Relaxed crystal structures

Zr2Zn2In (Cmmm), relaxed in r2SCAN:
{"group": "Cmmm", "cell": {"a": 4.283, "b": 13.59, "c": 3.243}, "sites": [["Zr", "4i", 0, 0.1231, 0], ["Zn", "4j", 0, 0.2976, 0.5], ["In", "2c", 0.5, 0, 0.5]]}

Zr2Zn2In (P4/mbm), relaxed in r2SCAN:
{"group": "P4/mbm", "cell": {"a": 7.373, "c": 3.49}, "sites": [["Zr", "4h", 0.1774, 0.6774, 0.5], ["Zn", "4g", 0.3813, 0.8813, 0], ["In", "2a", 0, 0, 0]]}

Zr2Co2Zn (Immm), relaxed in r2SCAN:
{"group": "Immm", "cell": {"a": 4.13, "b": 5.137, "c": 7.468}, "sites": [["Zr", "4i", 0, 0, 0.2913], ["Co", "4g", 0, 0.2816, 0], ["Zn", "2b", 0, 0.5, 0.5]]}

Zr2ZnIn3 (Cmmm), relaxed in r2SCAN:
{"group": "Cmmm", "cell": {"a": 4.272, "b": 13.399, "c": 4.367}, "sites": [["Zr", "4i", 0, 0.3438, 0], ["Zn", "2c", 0.5, 0, 0.5], ["In", "2a", 0, 0, 0], ["In", "4j", 0, 0.1701, 0.5]]}

Zr2Co2Zn (P4/mbm), relaxed in r2SCAN:
{"group": "P4/mbm", "cell": {"a": 6.968, "c": 3.332}, "sites": [["Zr", "4h", 0.18, 0.68, 0.5], ["Co", "4g", 0.3813, 0.8813, 0], ["Zn", "2a", 0, 0, 0]]}
